Relaxed structures: Fm-3m BaTe(100) on Ia-3 Lu2O3(100)

4 cells of BaTe(100) on 1 of Lu2O3(100), with [01-1] along [001]; the film is strained by +3.1% and +3.1% in the plane and −0.7% along its normal. The learned potential PET-MAD placed the film on the substrate, for up to three pairs of terminations. DFT then relaxed up to 6 Å on each side of the interface, with the rest of the substrate held and the rest of the film rigid, and the same atoms of each slab alone.

The interface (24 Ba, 64 Lu, 96 O and 24 Te atoms), relaxed in r2SCAN+rVV10:
208
Lattice="10.2395 0 0 0 10.2395 0 0 0 56" pbc="T T F"
O 8.641 6.395 7.397
Lu 4.771 7.437 8.603
Lu 9.754 7.615 8.604
Lu 2.535 0.127 8.94
Lu 7.916 5.096 8.853
O 1.357 8.552 9.335
O 3.85 1.578 9.573
O 9.248 3.618 9.612
O 6.37 6.756 9.553
O 3.634 6.191 9.661
O 4.071 9.027 9.697
O 8.786 9.011 9.688
O 6.956 0.855 9.825
O 6.459 3.995 10.042
O 1.242 1.13 10.134
O 9.104 6.34 10.169
Lu 5.287 0.431 10.828
Lu 7.758 2.461 10.787
Lu 5.215 5.334 11.016
Lu 2.547 7.615 11.002
Lu 7.63 7.798 11.042
Lu 10.178 9.929 11.007
Lu 2.668 2.428 11.099
Lu 10.121 4.731 11.153
O 1.131 6.339 12.008
O 9.194 1.216 12.092
O 4.031 3.875 12.06
O 6.14 9.032 12.055
O 1.57 9.105 12.315
O 3.576 1.097 12.39
O 1.256 3.55 12.385
O 8.688 4.011 12.436
O 6.685 6.244 12.375
O 6.373 1.624 12.462
O 3.877 6.683 12.477
O 8.98 8.693 12.526
Lu 7.64 0.053 13.257
Lu 2.584 5.116 13.268
Lu 4.822 2.536 13.608
Lu 9.899 2.548 13.615
Lu 0.331 7.689 13.599
Lu 5.445 7.681 13.598
Lu 2.564 10.225 13.935
Lu 7.667 5.125 13.954
O 1.23 1.562 14.74
O 6.349 3.558 14.74
O 9.01 6.682 14.74
O 3.89 8.678 14.74
O 8.678 1.11 14.861
O 3.558 4.01 14.861
O 1.562 6.229 14.861
O 6.682 9.13 14.861
O 4.01 1.23 15.193
O 9.13 3.89 15.193
O 6.229 6.349 15.193
O 1.11 9.01 15.193
Lu 0 0.339 16.191
Lu 2.56 2.56 16.191
Lu 7.68 2.56 16.191
Lu 5.12 4.78 16.191
Lu 0 5.459 16.191
Lu 2.56 7.68 16.191
Lu 7.68 7.68 16.191
Lu 5.12 9.9 16.191
O 6.229 1.23 17.189
O 1.11 3.89 17.189
O 4.01 6.349 17.189
O 9.13 9.01 17.189
O 1.562 1.11 17.521
O 6.682 4.01 17.521
O 8.678 6.229 17.521
O 3.558 9.13 17.521
O 9.01 1.562 17.641
O 3.89 3.558 17.641
O 1.23 6.682 17.641
O 6.349 8.678 17.641
Lu 7.68 0 18.411
Lu 2.56 5.12 18.411
Lu 0.339 2.56 18.75
Lu 5.459 2.56 18.75
Lu 4.78 7.68 18.75
Lu 9.9 7.68 18.75
Lu 2.56 0 19.09
Lu 7.68 5.12 19.09
O 3.89 1.562 19.86
O 9.01 3.558 19.86
O 6.349 6.682 19.86
O 1.23 8.678 19.86
O 6.682 1.11 19.98
O 1.562 4.01 19.98
O 3.558 6.229 19.98
O 8.678 9.13 19.98
O 1.11 1.23 20.312
O 6.229 3.89 20.312
O 9.13 6.349 20.312
O 4.01 9.01 20.312
Lu 5.12 0.339 21.31
Lu 2.56 2.56 21.31
Lu 7.68 2.56 21.31
Lu 0 4.78 21.31
Lu 5.12 5.459 21.31
Lu 2.56 7.68 21.31
Lu 7.68 7.68 21.31
Lu 0 9.9 21.31
O 9.13 1.23 22.308
O 4.01 3.89 22.308
O 1.11 6.349 22.308
O 6.229 9.01 22.308
O 3.558 1.11 22.64
O 8.678 4.01 22.64
O 6.682 6.229 22.64
O 1.562 9.13 22.64
O 6.349 1.562 22.761
O 1.23 3.558 22.761
O 3.89 6.682 22.761
O 9.01 8.678 22.761
Lu 7.664 0.004 23.522
Lu 2.557 5.109 23.514
Lu 4.772 2.555 23.855
Lu 9.879 2.592 23.851
Lu 0.354 7.686 23.899
Lu 5.487 7.686 23.872
Lu 7.704 5.17 24.232
Lu 2.579 10.193 24.208
O 1.216 1.521 24.893
O 6.345 3.619 24.886
O 8.627 1.171 25.049
O 3.931 8.66 24.971
O 3.534 3.973 25.081
O 1.557 6.209 25.069
O 9.03 6.735 25.124
O 6.693 9.133 25.122
O 4.026 1.198 25.424
O 9.132 3.943 25.448
O 6.251 6.384 25.457
O 1.126 8.991 25.47
Lu 10.181 0.374 26.308
Lu 2.531 2.467 26.354
Lu 7.617 2.629 26.368
Lu 5.103 4.802 26.384
Lu 2.731 7.551 26.429
Lu 0.073 5.524 26.471
Lu 7.672 7.79 26.496
Lu 5.039 9.858 26.531
O 1.169 3.901 27.287
O 6.213 1.222 27.508
O 3.998 6.173 27.517
O 9.084 9.188 27.454
O 1.361 1.149 27.731
O 6.512 3.912 27.677
O 8.875 1.692 27.809
O 3.79 3.379 27.83
O 3.482 9.021 27.769
O 1.386 6.625 27.851
O 6.428 8.811 27.868
Lu 7.703 0.088 28.612
Lu 2.504 4.948 28.633
Lu 0.291 2.607 28.743
Lu 5.394 2.69 28.803
Ba 0.984 8.804 29.021
Te 8.586 6.016 29.07
Ba 5.007 7.703 29.459
O 1.528 3.688 30.036
Te 5.693 0.662 31.062
Te 9.695 0.766 31.163
Te 4.693 4.819 31.172
Ba 7.856 3.696 31.47
Ba 2.586 2.258 31.629
Ba 5.215 0.479 34.7
Ba 10.099 0.479 34.725
Ba 4.999 5.731 34.668
Te 7.636 8.159 34.732
Te 2.535 8.339 34.657
Te 2.421 3.14 34.84
Te 7.697 3.252 34.782
Ba 0.028 5.828 34.864
Te 5.085 0.594 38.215
Te 10.204 0.594 38.215
Ba 2.525 3.154 38.215
Ba 7.644 3.154 38.215
Te 5.085 5.714 38.215
Te 10.204 5.714 38.215
Ba 2.525 8.274 38.215
Ba 7.644 8.274 38.215
Ba 5.085 0.594 41.7
Ba 10.204 0.594 41.7
Te 2.525 3.154 41.7
Te 7.644 3.154 41.7
Ba 5.085 5.714 41.7
Ba 10.204 5.714 41.7
Te 2.525 8.274 41.7
Te 7.644 8.274 41.7
Te 5.085 0.599 45.177
Te 10.204 0.599 45.177
Ba 2.533 3.16 45.199
Ba 7.653 3.16 45.199
Te 5.085 5.719 45.177
Te 10.204 5.719 45.177
Ba 2.533 8.28 45.199
Ba 7.653 8.28 45.199
Ba 5.091 0.596 48.568
Ba 10.211 0.596 48.568
Te 2.529 3.157 48.648
Te 7.649 3.157 48.648
Ba 5.091 5.715 48.568
Ba 10.211 5.715 48.568
Te 2.529 8.277 48.648
Te 7.649 8.277 48.648

The strained slab of Fm-3m BaTe(100) alone (24 Ba and 24 Te atoms), relaxed in r2SCAN+rVV10:
48
Lattice="10.2395 0 0 0 10.2395 0 0 0 30.72" pbc="T T F"
Te 5.089 0.611 6.671
Te 10.209 0.611 6.671
Ba 2.532 3.168 6.75
Ba 7.652 3.168 6.75
Te 5.089 5.731 6.671
Te 10.209 5.731 6.671
Ba 2.532 8.288 6.75
Ba 7.652 8.288 6.75
Ba 5.088 0.61 10.117
Ba 10.208 0.61 10.117
Te 2.526 3.172 10.14
Te 7.646 3.172 10.14
Ba 5.088 5.729 10.117
Ba 10.208 5.729 10.117
Te 2.526 8.291 10.14
Te 7.646 8.291 10.14
Te 5.086 0.607 13.616
Te 10.206 0.607 13.616
Ba 2.526 3.167 13.616
Ba 7.646 3.167 13.616
Te 5.086 5.727 13.616
Te 10.206 5.727 13.616
Ba 2.526 8.287 13.616
Ba 7.646 8.287 13.616
Ba 5.086 0.607 17.102
Ba 10.206 0.607 17.102
Te 2.526 3.167 17.102
Te 7.646 3.167 17.102
Ba 5.086 5.727 17.102
Ba 10.206 5.727 17.102
Te 2.526 8.287 17.102
Te 7.646 8.287 17.102
Te 5.086 0.612 20.579
Te 10.206 0.612 20.579
Ba 2.534 3.173 20.6
Ba 7.654 3.173 20.6
Te 5.086 5.731 20.579
Te 10.206 5.731 20.579
Ba 2.534 8.293 20.6
Ba 7.654 8.293 20.6
Ba 5.093 0.609 23.969
Ba 10.213 0.609 23.969
Te 2.53 3.17 24.049
Te 7.65 3.17 24.049
Ba 5.093 5.728 23.969
Ba 10.213 5.728 23.969
Te 2.53 8.29 24.049
Te 7.65 8.29 24.049

The interface (24 Ba, 64 Lu, 96 O and 24 Te atoms), relaxed in r2SCAN+rVV10:
208
Lattice="10.2395 0 0 0 10.2395 0 0 0 56" pbc="T T F"
O 6.517 3.846 7.062
O 8.832 6.405 7.059
Lu 7.676 5.127 8.202
Lu 5.659 2.553 8.295
Lu 9.704 7.688 8.298
Lu 2.559 0.004 8.688
O 3.798 1.747 9.083
O 1.325 8.504 9.083
O 6.686 1.093 9.372
O 9.054 3.707 9.355
O 6.299 6.54 9.353
O 8.674 9.147 9.37
O 1.27 1.055 9.863
O 6.228 3.75 9.901
O 9.127 6.491 9.899
O 3.849 9.192 9.863
Lu 7.818 2.479 10.595
Lu 7.538 7.766 10.593
Lu 5.226 0.359 10.704
Lu 10.132 9.886 10.704
Lu 2.593 2.447 10.789
Lu 9.99 4.841 10.82
Lu 5.369 5.402 10.82
Lu 2.527 7.798 10.79
O 3.978 3.891 11.74
O 1.143 6.353 11.739
O 9.189 1.201 11.786
O 6.17 9.043 11.786
O 1.203 3.571 12.036
O 3.92 6.671 12.035
O 3.575 1.12 12.069
O 6.742 6.266 12.149
O 1.545 9.122 12.069
O 6.389 1.565 12.216
O 8.62 3.979 12.15
O 8.974 8.679 12.215
Lu 2.561 5.123 12.927
Lu 7.679 0.001 12.998
Lu 4.814 2.562 13.307
Lu 9.9 2.554 13.315
Lu 0.304 7.681 13.307
Lu 5.458 7.688 13.314
Lu 2.559 0 13.661
Lu 7.678 5.121 13.702
O 1.23 1.562 14.45
O 6.349 3.558 14.45
O 9.01 6.682 14.45
O 3.89 8.678 14.45
O 8.678 1.11 14.57
O 3.558 4.01 14.57
O 1.562 6.229 14.57
O 6.682 9.13 14.57
O 4.01 1.23 14.902
O 9.13 3.89 14.902
O 6.229 6.349 14.902
O 1.11 9.01 14.902
Lu 0 0.339 15.9
Lu 2.56 2.56 15.9
Lu 7.68 2.56 15.9
Lu 5.12 4.78 15.9
Lu 0 5.459 15.9
Lu 2.56 7.68 15.9
Lu 7.68 7.68 15.9
Lu 5.12 9.9 15.9
O 6.229 1.23 16.898
O 1.11 3.89 16.898
O 4.01 6.349 16.898
O 9.13 9.01 16.898
O 1.562 1.11 17.23
O 6.682 4.01 17.23
O 8.678 6.229 17.23
O 3.558 9.13 17.23
O 9.01 1.562 17.35
O 3.89 3.558 17.35
O 1.23 6.682 17.35
O 6.349 8.678 17.35
Lu 7.68 0 18.12
Lu 2.56 5.12 18.12
Lu 0.339 2.56 18.46
Lu 5.459 2.56 18.46
Lu 4.78 7.68 18.46
Lu 9.9 7.68 18.46
Lu 2.56 0 18.799
Lu 7.68 5.12 18.799
O 3.89 1.562 19.569
O 9.01 3.558 19.569
O 6.349 6.682 19.569
O 1.23 8.678 19.569
O 6.682 1.11 19.689
O 1.562 4.01 19.689
O 3.558 6.229 19.689
O 8.678 9.13 19.689
O 1.11 1.23 20.022
O 6.229 3.89 20.022
O 9.13 6.349 20.022
O 4.01 9.01 20.022
Lu 5.12 0.339 21.02
Lu 2.56 2.56 21.02
Lu 7.68 2.56 21.02
Lu 0 4.78 21.02
Lu 5.12 5.459 21.02
Lu 2.56 7.68 21.02
Lu 7.68 7.68 21.02
Lu 0 9.9 21.02
O 9.13 1.23 22.017
O 4.01 3.89 22.017
O 1.11 6.349 22.017
O 6.229 9.01 22.017
O 3.558 1.11 22.35
O 8.678 4.01 22.35
O 6.682 6.229 22.35
O 1.562 9.13 22.35
O 6.349 1.562 22.47
O 1.23 3.558 22.47
O 3.89 6.682 22.47
O 9.01 8.678 22.47
Lu 7.68 0 23.213
Lu 2.56 5.12 23.18
Lu 4.77 2.547 23.587
Lu 9.926 2.555 23.585
Lu 0.35 7.692 23.587
Lu 5.433 7.685 23.586
Lu 2.56 0 23.925
Lu 7.68 5.12 23.98
O 1.252 1.565 24.685
O 3.489 3.979 24.734
O 1.632 6.26 24.734
O 3.869 8.675 24.686
O 8.691 1.101 24.792
O 6.312 3.586 24.849
O 9.048 6.653 24.849
O 6.669 9.138 24.792
O 4.05 1.208 25.118
O 1.071 9.031 25.118
O 9.091 3.865 25.151
O 6.269 6.375 25.151
Lu 4.881 4.858 26.016
Lu 0.24 5.38 26.017
Lu 7.701 2.39 26.072
Lu 7.66 7.849 26.071
Lu 0.056 0.342 26.17
Lu 5.065 9.898 26.171
Lu 2.665 2.49 26.258
Lu 2.455 7.749 26.258
O 6.423 1.031 27.04
O 8.938 9.208 27.04
O 1.125 3.804 27.092
O 3.996 6.435 27.091
O 3.966 3.699 27.442
O 1.155 6.54 27.442
O 1.526 1.12 27.459
O 3.596 9.117 27.46
O 8.945 1.736 27.695
O 6.417 8.503 27.695
Lu 7.681 0 28.303
Lu 2.56 5.119 28.407
Lu 0.537 2.435 28.63
Lu 4.586 7.801 28.628
O 1.975 3.5 29.669
O 3.149 6.737 29.67
Te 9.976 0.177 31.009
Te 5.388 10.065 31.011
Ba 2.985 2.571 31.514
Ba 2.146 7.677 31.513
Te 10.024 5.076 31.61
Te 5.347 5.169 31.61
Ba 7.632 2.672 31.674
Ba 7.738 7.573 31.674
Ba 0.004 0.049 34.97
Te 2.587 2.517 35.028
Te 7.651 2.51 35.049
Ba 0.02 5.088 35.001
Ba 5.109 5.157 35.001
Te 2.541 7.727 35.028
Te 7.716 7.734 35.05
Ba 5.124 10.195 34.969
Te 0.004 0.002 38.491
Te 5.123 0.002 38.491
Ba 2.563 2.562 38.491
Ba 7.683 2.562 38.491
Te 0.004 5.122 38.491
Te 5.123 5.122 38.491
Ba 2.563 7.682 38.491
Ba 7.683 7.682 38.491
Ba 0.004 0.002 41.976
Ba 5.123 0.002 41.976
Te 2.563 2.562 41.976
Te 7.683 2.562 41.976
Ba 0.004 5.122 41.976
Ba 5.123 5.122 41.976
Te 2.563 7.682 41.976
Te 7.683 7.682 41.976
Te 0.004 0.007 45.454
Te 5.123 0.007 45.454
Ba 2.572 2.568 45.475
Ba 7.691 2.568 45.475
Te 0.004 5.126 45.454
Te 5.123 5.126 45.454
Ba 2.572 7.688 45.475
Ba 7.691 7.688 45.475
Ba 0.01 0.003 48.844
Ba 5.13 0.003 48.844
Ba 0.01 5.123 48.844
Ba 5.13 5.123 48.844
Te 2.568 2.565 48.924
Te 7.687 2.565 48.924
Te 2.568 7.685 48.924
Te 7.687 7.685 48.924
